Relaxed structures from a DFT study of an adlayer of acac on Ir(111)

They can include metastable forms and reference structures, such as a clean host or a free molecule. Learned potentials proposed many of the starting structures, and made any amorphous part.

A slab (C5H7Ir96O2), relaxed in rev-vdW-DF2 with the first 64 atoms held:
110
Lattice="10.9144 0 0 -5.4572 9.4522 0 0 0 30" pbc="T T F"
Ir 1.364 0.788 6
Ir 4.093 0.788 6
Ir 6.822 0.788 6
Ir 9.55 0.788 6
Ir 0 3.151 6
Ir 2.729 3.151 6
Ir 5.457 3.151 6
Ir 8.186 3.151 6
Ir -1.364 5.514 6
Ir 1.364 5.514 6
Ir 4.093 5.514 6
Ir 6.822 5.514 6
Ir -2.729 7.877 6
Ir 0 7.877 6
Ir 2.729 7.877 6
Ir 5.457 7.877 6
Ir 0 0 8.228
Ir 2.729 0 8.228
Ir 5.457 0 8.228
Ir 8.186 0 8.228
Ir -1.364 2.363 8.228
Ir 1.364 2.363 8.228
Ir 4.093 2.363 8.228
Ir 6.822 2.363 8.228
Ir -2.729 4.726 8.228
Ir 0 4.726 8.228
Ir 2.729 4.726 8.228
Ir 5.457 4.726 8.228
Ir -4.093 7.089 8.228
Ir -1.364 7.089 8.228
Ir 1.364 7.089 8.228
Ir 4.093 7.089 8.228
Ir 0 1.575 10.456
Ir 2.729 1.575 10.456
Ir 5.457 1.575 10.456
Ir 8.186 1.575 10.456
Ir -1.364 3.938 10.456
Ir 1.364 3.938 10.456
Ir 4.093 3.938 10.456
Ir 6.822 3.938 10.456
Ir -2.729 6.301 10.456
Ir 0 6.301 10.456
Ir 2.729 6.301 10.456
Ir 5.457 6.301 10.456
Ir -4.093 8.665 10.456
Ir -1.364 8.665 10.456
Ir 1.364 8.665 10.456
Ir 4.093 8.665 10.456
Ir 1.364 0.788 12.684
Ir 4.093 0.788 12.684
Ir 6.822 0.788 12.684
Ir 9.55 0.788 12.684
Ir 0 3.151 12.684
Ir 2.729 3.151 12.684
Ir 5.457 3.151 12.684
Ir 8.186 3.151 12.684
Ir -1.364 5.514 12.684
Ir 1.364 5.514 12.684
Ir 4.093 5.514 12.684
Ir 6.822 5.514 12.684
Ir -2.729 7.877 12.684
Ir 0 7.877 12.684
Ir 2.729 7.877 12.684
Ir 5.457 7.877 12.684
Ir -1.353 2.384 14.919
Ir 1.37 2.363 14.901
Ir 4.098 2.358 14.893
Ir 6.833 2.363 14.894
Ir -2.714 4.73 14.918
Ir -0.007 4.728 14.919
Ir 2.729 4.727 14.892
Ir 5.465 4.729 14.888
Ir -4.074 7.082 14.914
Ir -1.364 7.075 14.919
Ir 1.351 7.075 14.901
Ir 4.098 7.086 14.901
Ir -5.44 9.446 14.896
Ir -2.703 9.434 14.932
Ir -0.012 9.433 14.92
Ir 2.732 9.445 14.89
Ir 0.025 1.551 17.075
Ir 2.736 1.594 17.078
Ir 5.48 1.595 17.073
Ir 8.195 1.556 17.066
Ir -1.331 3.905 17.134
Ir 1.401 3.938 17.081
Ir 4.105 3.934 17.078
Ir 6.8 3.922 17.067
Ir 2.748 6.296 17.08
Ir 5.452 6.29 17.079
Ir -4.095 8.661 17.076
Ir -1.333 8.698 17.14
Ir 1.421 8.674 17.061
Ir 4.118 8.66 17.08
Ir -2.748 6.281 17.164
Ir 0.026 6.313 17.173
C -0.698 6.903 19.128
O -0.868 8.268 19.057
O -1.572 3.93 19.223
C -2.12 6.263 19.199
C -2.124 4.921 19.778
H -2.766 6.943 19.776
H 1.231 7.056 20.077
C 0.276 6.538 20.237
H 0.464 5.456 20.269
H 7.052 4.847 20.979
C 8.137 4.684 21.101
H -0.139 6.866 21.209
H 8.312 3.659 21.446
H -2.426 5.414 21.846

A slab (C5H7Ir96O2), relaxed in rev-vdW-DF2 with the first 64 atoms held:
110
Lattice="10.9144 0 0 -5.4572 9.4522 0 0 0 30" pbc="T T F"
Ir 1.364 0.788 6
Ir 4.093 0.788 6
Ir 6.822 0.788 6
Ir 9.55 0.788 6
Ir 0 3.151 6
Ir 2.729 3.151 6
Ir 5.457 3.151 6
Ir 8.186 3.151 6
Ir -1.364 5.514 6
Ir 1.364 5.514 6
Ir 4.093 5.514 6
Ir 6.822 5.514 6
Ir -2.729 7.877 6
Ir 0 7.877 6
Ir 2.729 7.877 6
Ir 5.457 7.877 6
Ir 0 0 8.228
Ir 2.729 0 8.228
Ir 5.457 0 8.228
Ir 8.186 0 8.228
Ir -1.364 2.363 8.228
Ir 1.364 2.363 8.228
Ir 4.093 2.363 8.228
Ir 6.822 2.363 8.228
Ir -2.729 4.726 8.228
Ir 0 4.726 8.228
Ir 2.729 4.726 8.228
Ir 5.457 4.726 8.228
Ir -4.093 7.089 8.228
Ir -1.364 7.089 8.228
Ir 1.364 7.089 8.228
Ir 4.093 7.089 8.228
Ir 0 1.575 10.456
Ir 2.729 1.575 10.456
Ir 5.457 1.575 10.456
Ir 8.186 1.575 10.456
Ir -1.364 3.938 10.456
Ir 1.364 3.938 10.456
Ir 4.093 3.938 10.456
Ir 6.822 3.938 10.456
Ir -2.729 6.301 10.456
Ir 0 6.301 10.456
Ir 2.729 6.301 10.456
Ir 5.457 6.301 10.456
Ir -4.093 8.665 10.456
Ir -1.364 8.665 10.456
Ir 1.364 8.665 10.456
Ir 4.093 8.665 10.456
Ir 1.364 0.788 12.684
Ir 4.093 0.788 12.684
Ir 6.822 0.788 12.684
Ir 9.55 0.788 12.684
Ir 0 3.151 12.684
Ir 2.729 3.151 12.684
Ir 5.457 3.151 12.684
Ir 8.186 3.151 12.684
Ir -1.364 5.514 12.684
Ir 1.364 5.514 12.684
Ir 4.093 5.514 12.684
Ir 6.822 5.514 12.684
Ir -2.729 7.877 12.684
Ir 0 7.877 12.684
Ir 2.729 7.877 12.684
Ir 5.457 7.877 12.684
Ir 0.008 0.002 14.888
Ir 2.743 0.004 14.918
Ir 5.45 0.002 14.919
Ir 8.186 0.001 14.892
Ir 4.093 2.349 14.919
Ir 6.808 2.349 14.901
Ir -1.359 2.36 14.901
Ir 1.383 2.355 14.914
Ir -2.725 4.719 14.89
Ir 0.017 4.72 14.896
Ir 2.754 4.708 14.932
Ir 5.445 4.707 14.92
Ir -4.082 7.09 14.894
Ir -1.353 7.109 14.919
Ir 1.37 7.09 14.901
Ir 4.098 7.084 14.893
Ir -0.005 1.564 17.079
Ir 8.205 1.57 17.08
Ir -1.339 3.934 17.08
Ir 1.363 3.935 17.076
Ir 6.878 3.948 17.061
Ir 4.124 3.972 17.14
Ir -2.719 6.282 17.066
Ir 0.026 6.277 17.075
Ir 2.736 6.32 17.078
Ir 5.48 6.321 17.073
Ir -4.115 8.648 17.067
Ir -1.331 8.631 17.134
Ir 1.401 8.664 17.081
Ir 4.105 8.66 17.078
Ir 2.709 1.555 17.164
Ir 5.483 1.587 17.173
C 4.76 2.177 19.128
O 4.589 3.543 19.057
C 3.338 1.537 19.199
O -1.573 8.655 19.223
C 3.334 0.195 19.779
H 2.691 2.216 19.776
H 6.687 2.336 20.078
C 5.733 1.813 20.237
H 5.926 0.732 20.267
H 1.601 0.137 20.988
C -2.773 9.412 21.103
H 5.317 2.139 21.209
H -2.608 8.384 21.445
H 3.049 0.683 21.848

A slab (C5H7Ir96O2), relaxed in rev-vdW-DF2 with the first 64 atoms held:
110
Lattice="10.9144 0 0 -5.4572 9.4522 0 0 0 30" pbc="T T F"
Ir 1.364 0.788 6
Ir 4.093 0.788 6
Ir 6.822 0.788 6
Ir 9.55 0.788 6
Ir 0 3.151 6
Ir 2.729 3.151 6
Ir 5.457 3.151 6
Ir 8.186 3.151 6
Ir -1.364 5.514 6
Ir 1.364 5.514 6
Ir 4.093 5.514 6
Ir 6.822 5.514 6
Ir -2.729 7.877 6
Ir 0 7.877 6
Ir 2.729 7.877 6
Ir 5.457 7.877 6
Ir 0 0 8.228
Ir 2.729 0 8.228
Ir 5.457 0 8.228
Ir 8.186 0 8.228
Ir -1.364 2.363 8.228
Ir 1.364 2.363 8.228
Ir 4.093 2.363 8.228
Ir 6.822 2.363 8.228
Ir -2.729 4.726 8.228
Ir 0 4.726 8.228
Ir 2.729 4.726 8.228
Ir 5.457 4.726 8.228
Ir -4.093 7.089 8.228
Ir -1.364 7.089 8.228
Ir 1.364 7.089 8.228
Ir 4.093 7.089 8.228
Ir 0 1.575 10.456
Ir 2.729 1.575 10.456
Ir 5.457 1.575 10.456
Ir 8.186 1.575 10.456
Ir -1.364 3.938 10.456
Ir 1.364 3.938 10.456
Ir 4.093 3.938 10.456
Ir 6.822 3.938 10.456
Ir -2.729 6.301 10.456
Ir 0 6.301 10.456
Ir 2.729 6.301 10.456
Ir 5.457 6.301 10.456
Ir -4.093 8.665 10.456
Ir -1.364 8.665 10.456
Ir 1.364 8.665 10.456
Ir 4.093 8.665 10.456
Ir 1.364 0.788 12.684
Ir 4.093 0.788 12.684
Ir 6.822 0.788 12.684
Ir 9.55 0.788 12.684
Ir 0 3.151 12.684
Ir 2.729 3.151 12.684
Ir 5.457 3.151 12.684
Ir 8.186 3.151 12.684
Ir -1.364 5.514 12.684
Ir 1.364 5.514 12.684
Ir 4.093 5.514 12.684
Ir 6.822 5.514 12.684
Ir -2.729 7.877 12.684
Ir 0 7.877 12.684
Ir 2.729 7.877 12.684
Ir 5.457 7.877 12.684
Ir 5.463 0.002 14.889
Ir 8.195 0.009 14.929
Ir 10.906 0.004 14.938
Ir 1.351 2.349 14.922
Ir 4.098 2.361 14.895
Ir 6.836 2.355 14.916
Ir 9.546 2.351 14.931
Ir -2.727 4.721 14.888
Ir 0.002 4.717 14.895
Ir 2.735 4.721 14.883
Ir 5.461 4.722 14.896
Ir -4.09 7.089 14.896
Ir -1.359 7.087 14.895
Ir 1.374 7.093 14.897
Ir 4.099 7.108 14.921
Ir -2.727 9.45 14.896
Ir 0.044 1.569 17.132
Ir 2.762 1.568 17.076
Ir 5.453 1.568 17.076
Ir 1.383 3.948 17.07
Ir 4.101 3.934 17.077
Ir 6.828 3.946 17.077
Ir -1.358 3.981 17.065
Ir -2.716 6.296 17.081
Ir 0.016 6.293 17.083
Ir 2.731 6.279 17.069
Ir 5.481 6.276 17.077
Ir -4.046 8.638 17.078
Ir 1.332 8.638 17.067
Ir 4.126 8.626 17.128
Ir -1.353 8.657 17.081
Ir 8.178 1.582 17.181
O -0.111 1.816 19.246
C 8.409 1.475 19.332
O 3.825 8.673 19.251
C 8.378 0.022 19.627
C 9.686 2.1 19.748
H 7.563 1.979 19.814
H 6.355 0.016 20.364
H 1.739 7.875 20.436
H -1.883 3.946 20.557
C 1.854 8.96 20.551
C -1.263 3.088 20.873
H -0.252 3.438 21.109
H 2.154 9.182 21.591
H 9.17 2.654 21.763

A slab (C5H7Ir96O2), relaxed in rev-vdW-DF2 with the first 64 atoms held:
110
Lattice="10.9144 0 0 -5.4572 9.4522 0 0 0 30" pbc="T T F"
Ir 1.364 0.788 6
Ir 4.093 0.788 6
Ir 6.822 0.788 6
Ir 9.55 0.788 6
Ir 0 3.151 6
Ir 2.729 3.151 6
Ir 5.457 3.151 6
Ir 8.186 3.151 6
Ir -1.364 5.514 6
Ir 1.364 5.514 6
Ir 4.093 5.514 6
Ir 6.822 5.514 6
Ir -2.729 7.877 6
Ir 0 7.877 6
Ir 2.729 7.877 6
Ir 5.457 7.877 6
Ir 0 0 8.228
Ir 2.729 0 8.228
Ir 5.457 0 8.228
Ir 8.186 0 8.228
Ir -1.364 2.363 8.228
Ir 1.364 2.363 8.228
Ir 4.093 2.363 8.228
Ir 6.822 2.363 8.228
Ir -2.729 4.726 8.228
Ir 0 4.726 8.228
Ir 2.729 4.726 8.228
Ir 5.457 4.726 8.228
Ir -4.093 7.089 8.228
Ir -1.364 7.089 8.228
Ir 1.364 7.089 8.228
Ir 4.093 7.089 8.228
Ir 0 1.575 10.456
Ir 2.729 1.575 10.456
Ir 5.457 1.575 10.456
Ir 8.186 1.575 10.456
Ir -1.364 3.938 10.456
Ir 1.364 3.938 10.456
Ir 4.093 3.938 10.456
Ir 6.822 3.938 10.456
Ir -2.729 6.301 10.456
Ir 0 6.301 10.456
Ir 2.729 6.301 10.456
Ir 5.457 6.301 10.456
Ir -4.093 8.665 10.456
Ir -1.364 8.665 10.456
Ir 1.364 8.665 10.456
Ir 4.093 8.665 10.456
Ir 1.364 0.788 12.684
Ir 4.093 0.788 12.684
Ir 6.822 0.788 12.684
Ir 9.55 0.788 12.684
Ir 0 3.151 12.684
Ir 2.729 3.151 12.684
Ir 5.457 3.151 12.684
Ir 8.186 3.151 12.684
Ir -1.364 5.514 12.684
Ir 1.364 5.514 12.684
Ir 4.093 5.514 12.684
Ir 6.822 5.514 12.684
Ir -2.729 7.877 12.684
Ir 0 7.877 12.684
Ir 2.729 7.877 12.684
Ir 5.457 7.877 12.684
Ir 0.003 0 14.896
Ir 5.467 0.004 14.897
Ir 8.191 0.018 14.921
Ir 1.366 2.361 14.896
Ir 4.099 2.365 14.889
Ir 6.83 2.372 14.929
Ir 9.542 2.367 14.938
Ir -0.013 4.712 14.922
Ir 2.734 4.724 14.895
Ir 5.472 4.718 14.916
Ir 8.182 4.714 14.931
Ir -4.091 7.084 14.888
Ir -1.362 7.08 14.895
Ir 1.371 7.084 14.883
Ir 4.097 7.085 14.896
Ir -2.723 9.45 14.895
Ir 0.047 1.549 17.078
Ir 5.425 1.549 17.067
Ir 8.219 1.537 17.128
Ir 2.74 1.568 17.081
Ir -1.32 3.932 17.132
Ir 1.397 3.931 17.076
Ir 4.089 3.931 17.076
Ir -2.722 6.344 17.065
Ir 0.019 6.311 17.07
Ir 2.736 6.297 17.077
Ir 5.464 6.309 17.077
Ir 1.367 8.643 17.069
Ir 4.117 8.639 17.077
Ir -4.08 8.659 17.082
Ir -1.349 8.656 17.083
Ir 6.813 3.945 17.18
O -1.476 4.179 19.246
O 7.917 1.584 19.252
C 7.045 3.839 19.332
C 7.013 2.385 19.627
C 8.322 4.463 19.747
H 6.198 4.343 19.814
H 5.831 0.787 20.436
H 4.988 2.378 20.359
C 5.944 1.871 20.549
H -3.251 6.307 20.558
C -2.628 5.451 20.872
H -1.617 5.804 21.106
H 6.242 2.096 21.589
H 7.81 5.016 21.765

A slab (C5H7Ir96O2), relaxed in rev-vdW-DF2 with the first 64 atoms held:
110
Lattice="10.9144 0 0 -5.4572 9.4522 0 0 0 30" pbc="T T F"
Ir 1.364 0.788 6
Ir 4.093 0.788 6
Ir 6.822 0.788 6
Ir 9.55 0.788 6
Ir 0 3.151 6
Ir 2.729 3.151 6
Ir 5.457 3.151 6
Ir 8.186 3.151 6
Ir -1.364 5.514 6
Ir 1.364 5.514 6
Ir 4.093 5.514 6
Ir 6.822 5.514 6
Ir -2.729 7.877 6
Ir 0 7.877 6
Ir 2.729 7.877 6
Ir 5.457 7.877 6
Ir 0 0 8.228
Ir 2.729 0 8.228
Ir 5.457 0 8.228
Ir 8.186 0 8.228
Ir -1.364 2.363 8.228
Ir 1.364 2.363 8.228
Ir 4.093 2.363 8.228
Ir 6.822 2.363 8.228
Ir -2.729 4.726 8.228
Ir 0 4.726 8.228
Ir 2.729 4.726 8.228
Ir 5.457 4.726 8.228
Ir -4.093 7.089 8.228
Ir -1.364 7.089 8.228
Ir 1.364 7.089 8.228
Ir 4.093 7.089 8.228
Ir 0 1.575 10.456
Ir 2.729 1.575 10.456
Ir 5.457 1.575 10.456
Ir 8.186 1.575 10.456
Ir -1.364 3.938 10.456
Ir 1.364 3.938 10.456
Ir 4.093 3.938 10.456
Ir 6.822 3.938 10.456
Ir -2.729 6.301 10.456
Ir 0 6.301 10.456
Ir 2.729 6.301 10.456
Ir 5.457 6.301 10.456
Ir -4.093 8.665 10.456
Ir -1.364 8.665 10.456
Ir 1.364 8.665 10.456
Ir 4.093 8.665 10.456
Ir 1.364 0.788 12.684
Ir 4.093 0.788 12.684
Ir 6.822 0.788 12.684
Ir 9.55 0.788 12.684
Ir 0 3.151 12.684
Ir 2.729 3.151 12.684
Ir 5.457 3.151 12.684
Ir 8.186 3.151 12.684
Ir -1.364 5.514 12.684
Ir 1.364 5.514 12.684
Ir 4.093 5.514 12.684
Ir 6.822 5.514 12.684
Ir -2.729 7.877 12.684
Ir 0 7.877 12.684
Ir 2.729 7.877 12.684
Ir 5.457 7.877 12.684
Ir 0.005 0.001 14.889
Ir 2.737 0.009 14.931
Ir 5.45 0.005 14.938
Ir 6.808 2.349 14.921
Ir -1.359 2.361 14.896
Ir 1.379 2.354 14.916
Ir 4.09 2.351 14.929
Ir -2.721 4.723 14.883
Ir 0.004 4.723 14.895
Ir 2.73 4.72 14.889
Ir 5.459 4.716 14.897
Ir -4.084 7.092 14.895
Ir -1.358 7.107 14.922
Ir 1.367 7.089 14.896
Ir 4.098 7.086 14.895
Ir 2.73 9.449 14.896
Ir -0.003 1.566 17.077
Ir 5.507 1.566 17.128
Ir 8.22 1.568 17.077
Ir -1.356 3.934 17.077
Ir 1.369 3.945 17.076
Ir 6.842 3.947 17.069
Ir 4.1 3.98 17.067
Ir -2.727 6.28 17.07
Ir 0.023 6.277 17.076
Ir 2.741 6.295 17.081
Ir 5.472 6.292 17.083
Ir -4.126 8.637 17.065
Ir -1.337 8.629 17.132
Ir 1.41 8.637 17.078
Ir 4.104 8.656 17.081
Ir 2.719 1.579 17.181
O -1.628 8.639 19.246
C 2.928 1.431 19.332
O 5.316 1.803 19.252
C 4.17 2.187 19.626
C 3.028 0.013 19.75
H 2.068 1.911 19.815
H 3.161 3.942 20.36
H 4.961 4.011 20.432
C 4.08 3.369 20.547
H -4.349 9.101 20.567
C -3.295 9.004 20.882
H -3.085 7.956 21.125
H 4.038 2.999 21.588
H 2.294 0.193 21.767

A slab (C10H14Ir96O4), relaxed in rev-vdW-DF2 with the first 64 atoms held:
124
Lattice="10.9144 0 0 -5.4572 9.4522 0 0 0 30" pbc="T T F"
Ir 1.364 0.788 6
Ir 4.093 0.788 6
Ir 6.822 0.788 6
Ir 9.55 0.788 6
Ir 0 3.151 6
Ir 2.729 3.151 6
Ir 5.457 3.151 6
Ir 8.186 3.151 6
Ir -1.364 5.514 6
Ir 1.364 5.514 6
Ir 4.093 5.514 6
Ir 6.822 5.514 6
Ir -2.729 7.877 6
Ir 0 7.877 6
Ir 2.729 7.877 6
Ir 5.457 7.877 6
Ir 0 0 8.228
Ir 2.729 0 8.228
Ir 5.457 0 8.228
Ir 8.186 0 8.228
Ir -1.364 2.363 8.228
Ir 1.364 2.363 8.228
Ir 4.093 2.363 8.228
Ir 6.822 2.363 8.228
Ir -2.729 4.726 8.228
Ir 0 4.726 8.228
Ir 2.729 4.726 8.228
Ir 5.457 4.726 8.228
Ir -4.093 7.089 8.228
Ir -1.364 7.089 8.228
Ir 1.364 7.089 8.228
Ir 4.093 7.089 8.228
Ir 0 1.575 10.456
Ir 2.729 1.575 10.456
Ir 5.457 1.575 10.456
Ir 8.186 1.575 10.456
Ir -1.364 3.938 10.456
Ir 1.364 3.938 10.456
Ir 4.093 3.938 10.456
Ir 6.822 3.938 10.456
Ir -2.729 6.301 10.456
Ir 0 6.301 10.456
Ir 2.729 6.301 10.456
Ir 5.457 6.301 10.456
Ir -4.093 8.665 10.456
Ir -1.364 8.665 10.456
Ir 1.364 8.665 10.456
Ir 4.093 8.665 10.456
Ir 1.364 0.788 12.684
Ir 4.093 0.788 12.684
Ir 6.822 0.788 12.684
Ir 9.55 0.788 12.684
Ir 0 3.151 12.684
Ir 2.729 3.151 12.684
Ir 5.457 3.151 12.684
Ir 8.186 3.151 12.684
Ir -1.364 5.514 12.684
Ir 1.364 5.514 12.684
Ir 4.093 5.514 12.684
Ir 6.822 5.514 12.684
Ir -2.729 7.877 12.684
Ir 0 7.877 12.684
Ir 2.729 7.877 12.684
Ir 5.457 7.877 12.684
Ir 6.806 2.349 14.893
Ir -1.356 2.361 14.891
Ir 1.387 2.374 14.93
Ir 4.093 2.353 14.919
Ir -2.724 4.723 14.873
Ir 0.027 4.724 14.911
Ir 5.438 4.712 14.911
Ir -4.085 7.087 14.891
Ir -1.342 7.1 14.93
Ir 1.364 7.079 14.919
Ir 4.077 7.075 14.893
Ir -5.453 9.449 14.873
Ir 2.709 9.438 14.911
Ir -2.701 9.45 14.91
Ir 2.74 4.718 14.951
Ir 0.011 9.444 14.951
Ir 2.713 1.531 17.143
Ir -0.016 1.553 17.061
Ir 8.207 1.597 17.068
Ir -1.377 3.921 17.059
Ir 1.381 3.908 17.123
Ir 4.146 3.98 17.131
Ir 6.871 3.951 17.051
Ir -2.745 6.279 17.061
Ir -0.015 6.257 17.143
Ir 5.478 6.323 17.068
Ir -4.105 8.647 17.059
Ir -1.347 8.634 17.123
Ir 1.417 8.706 17.131
Ir 4.143 8.677 17.051
Ir 5.468 1.62 17.173
Ir 2.74 6.345 17.173
C 4.718 2.188 19.125
O 4.512 3.552 19.073
C 1.991 6.914 19.125
O 1.784 8.279 19.073
C 3.306 1.524 19.188
O 1.16 3.926 19.221
C 0.579 6.251 19.188
O -1.569 8.651 19.221
H 2.636 2.195 19.746
H -0.091 6.922 19.746
C 3.305 0.185 19.761
C 0.579 4.912 19.762
H 6.63 2.389 20.091
H 3.905 7.111 20.087
H 5.941 0.749 20.216
C 5.698 1.822 20.227
H 3.21 5.474 20.219
C 2.972 6.548 20.227
H 1.538 0.137 20.925
H -1.188 4.856 20.925
C -0.111 4.665 21.067
C -2.843 9.389 21.065
H 5.265 2.095 21.209
H 2.541 6.826 21.208
H 0.033 3.63 21.399
H -2.707 8.351 21.392
H 2.976 0.637 21.834
H 0.244 5.373 21.832

A slab (C10H14Ir96O4), relaxed in rev-vdW-DF2 with the first 64 atoms held:
124
Lattice="10.9144 0 0 -5.4572 9.4522 0 0 0 30" pbc="T T F"
Ir 1.364 0.788 6
Ir 4.093 0.788 6
Ir 6.822 0.788 6
Ir 9.55 0.788 6
Ir 0 3.151 6
Ir 2.729 3.151 6
Ir 5.457 3.151 6
Ir 8.186 3.151 6
Ir -1.364 5.514 6
Ir 1.364 5.514 6
Ir 4.093 5.514 6
Ir 6.822 5.514 6
Ir -2.729 7.877 6
Ir 0 7.877 6
Ir 2.729 7.877 6
Ir 5.457 7.877 6
Ir 0 0 8.228
Ir 2.729 0 8.228
Ir 5.457 0 8.228
Ir 8.186 0 8.228
Ir -1.364 2.363 8.228
Ir 1.364 2.363 8.228
Ir 4.093 2.363 8.228
Ir 6.822 2.363 8.228
Ir -2.729 4.726 8.228
Ir 0 4.726 8.228
Ir 2.729 4.726 8.228
Ir 5.457 4.726 8.228
Ir -4.093 7.089 8.228
Ir -1.364 7.089 8.228
Ir 1.364 7.089 8.228
Ir 4.093 7.089 8.228
Ir 0 1.575 10.456
Ir 2.729 1.575 10.456
Ir 5.457 1.575 10.456
Ir 8.186 1.575 10.456
Ir -1.364 3.938 10.456
Ir 1.364 3.938 10.456
Ir 4.093 3.938 10.456
Ir 6.822 3.938 10.456
Ir -2.729 6.301 10.456
Ir 0 6.301 10.456
Ir 2.729 6.301 10.456
Ir 5.457 6.301 10.456
Ir -4.093 8.665 10.456
Ir -1.364 8.665 10.456
Ir 1.364 8.665 10.456
Ir 4.093 8.665 10.456
Ir 1.364 0.788 12.684
Ir 4.093 0.788 12.684
Ir 6.822 0.788 12.684
Ir 9.55 0.788 12.684
Ir 0 3.151 12.684
Ir 2.729 3.151 12.684
Ir 5.457 3.151 12.684
Ir 8.186 3.151 12.684
Ir -1.364 5.514 12.684
Ir 1.364 5.514 12.684
Ir 4.093 5.514 12.684
Ir 6.822 5.514 12.684
Ir -2.729 7.877 12.684
Ir 0 7.877 12.684
Ir 2.729 7.877 12.684
Ir 5.457 7.877 12.684
Ir 6.806 2.349 14.893
Ir -1.356 2.361 14.891
Ir 1.387 2.374 14.93
Ir 4.093 2.353 14.919
Ir -2.724 4.723 14.873
Ir 0.027 4.724 14.911
Ir 5.438 4.712 14.911
Ir -4.085 7.087 14.891
Ir -1.342 7.1 14.93
Ir 1.364 7.079 14.919
Ir 4.077 7.075 14.893
Ir -5.453 9.449 14.873
Ir 2.709 9.438 14.911
Ir -2.701 9.45 14.911
Ir 2.74 4.718 14.951
Ir 0.011 9.444 14.951
Ir 2.713 1.531 17.143
Ir -0.016 1.553 17.061
Ir 8.207 1.597 17.068
Ir -1.377 3.921 17.059
Ir 1.381 3.908 17.123
Ir 4.146 3.98 17.131
Ir 6.871 3.951 17.051
Ir -2.745 6.279 17.061
Ir -0.015 6.257 17.143
Ir 5.478 6.323 17.068
Ir -4.105 8.647 17.059
Ir -1.348 8.634 17.123
Ir 1.417 8.706 17.131
Ir 4.143 8.677 17.051
Ir 5.468 1.619 17.173
Ir 2.74 6.345 17.173
C 4.719 2.188 19.125
O 4.512 3.553 19.073
C 1.99 6.914 19.125
O 1.783 8.279 19.073
C 3.307 1.524 19.188
O 1.159 3.925 19.221
C 0.578 6.25 19.188
O -1.569 8.651 19.221
H 2.637 2.195 19.746
H -0.092 6.921 19.746
C 3.308 0.185 19.762
C 0.578 4.911 19.762
H 6.631 2.389 20.089
H 3.902 7.115 20.089
H 5.941 0.75 20.218
C 5.699 1.823 20.227
H 3.212 5.476 20.218
C 2.971 6.549 20.227
H 1.542 0.126 20.927
H -1.19 4.853 20.924
C -0.112 4.664 21.067
C -2.837 9.391 21.068
H 5.268 2.098 21.209
H 2.539 6.824 21.209
H 0.033 3.63 21.4
H -2.691 8.356 21.402
H 2.973 0.648 21.832
H 0.241 5.373 21.831

A slab (C10H14Ir96O4), relaxed in rev-vdW-DF2 with the first 64 atoms held:
124
Lattice="10.9144 0 0 -5.4572 9.4522 0 0 0 30" pbc="T T F"
Ir 1.364 0.788 6
Ir 4.093 0.788 6
Ir 6.822 0.788 6
Ir 9.55 0.788 6
Ir 0 3.151 6
Ir 2.729 3.151 6
Ir 5.457 3.151 6
Ir 8.186 3.151 6
Ir -1.364 5.514 6
Ir 1.364 5.514 6
Ir 4.093 5.514 6
Ir 6.822 5.514 6
Ir -2.729 7.877 6
Ir 0 7.877 6
Ir 2.729 7.877 6
Ir 5.457 7.877 6
Ir 0 0 8.228
Ir 2.729 0 8.228
Ir 5.457 0 8.228
Ir 8.186 0 8.228
Ir -1.364 2.363 8.228
Ir 1.364 2.363 8.228
Ir 4.093 2.363 8.228
Ir 6.822 2.363 8.228
Ir -2.729 4.726 8.228
Ir 0 4.726 8.228
Ir 2.729 4.726 8.228
Ir 5.457 4.726 8.228
Ir -4.093 7.089 8.228
Ir -1.364 7.089 8.228
Ir 1.364 7.089 8.228
Ir 4.093 7.089 8.228
Ir 0 1.575 10.456
Ir 2.729 1.575 10.456
Ir 5.457 1.575 10.456
Ir 8.186 1.575 10.456
Ir -1.364 3.938 10.456
Ir 1.364 3.938 10.456
Ir 4.093 3.938 10.456
Ir 6.822 3.938 10.456
Ir -2.729 6.301 10.456
Ir 0 6.301 10.456
Ir 2.729 6.301 10.456
Ir 5.457 6.301 10.456
Ir -4.093 8.665 10.456
Ir -1.364 8.665 10.456
Ir 1.364 8.665 10.456
Ir 4.093 8.665 10.456
Ir 1.364 0.788 12.684
Ir 4.093 0.788 12.684
Ir 6.822 0.788 12.684
Ir 9.55 0.788 12.684
Ir 0 3.151 12.684
Ir 2.729 3.151 12.684
Ir 5.457 3.151 12.684
Ir 8.186 3.151 12.684
Ir -1.364 5.514 12.684
Ir 1.364 5.514 12.684
Ir 4.093 5.514 12.684
Ir 6.822 5.514 12.684
Ir -2.729 7.877 12.684
Ir 0 7.877 12.684
Ir 2.729 7.877 12.684
Ir 5.457 7.877 12.684
Ir -1.348 2.363 14.929
Ir 1.356 2.355 14.921
Ir 4.099 2.362 14.883
Ir 6.837 2.384 14.911
Ir -2.72 4.723 14.945
Ir -0.003 4.712 14.933
Ir 2.718 4.716 14.905
Ir 5.474 4.732 14.899
Ir -1.378 7.074 14.895
Ir 1.365 7.082 14.894
Ir 4.114 7.082 14.902
Ir 6.823 7.075 14.914
Ir -5.434 9.443 14.937
Ir -2.743 9.435 14.901
Ir 0.005 9.444 14.88
Ir 2.748 9.448 14.882
Ir 4.093 3.921 17.043
Ir 8.166 1.526 17.06
Ir 2.797 1.567 17.053
Ir 5.468 1.557 17.061
Ir 6.837 3.904 17.127
Ir -1.344 3.962 17.139
Ir 1.396 3.964 17.122
Ir 0.012 6.332 17.076
Ir 2.726 6.31 17.068
Ir 5.431 6.282 17.146
Ir 4.075 8.649 17.065
Ir -4.054 8.685 17.116
Ir -1.312 8.675 17.054
Ir 1.384 8.656 17.076
Ir 0.008 1.564 17.151
Ir -2.718 6.34 17.185
C -3.48 6.928 19.134
O -3.685 8.296 19.07
O 6.567 3.939 19.226
C 6.022 6.274 19.195
C 0.111 1.738 19.319
O -1.388 3.629 19.258
O 1.546 3.681 19.258
C -1.15 2.432 19.61
C 1.347 2.483 19.618
H 0.141 0.729 19.747
C 5.995 4.932 19.761
H 5.36 6.948 19.762
H -1.575 7.123 20.119
H 2.424 0.754 20.303
H 7.762 2.133 20.327
H -2.308 5.506 20.292
C -2.522 6.582 20.261
H 8.802 0.659 20.377
H 3.325 2.314 20.435
C 8.773 1.749 20.511
C 2.346 1.828 20.529
H 4.194 4.862 20.871
C 5.27 4.691 21.049
H -2.965 6.899 21.225
H 5.421 3.662 21.398
H 1.99 1.925 21.572
H 9.055 1.969 21.558
H 5.59 5.411 21.818
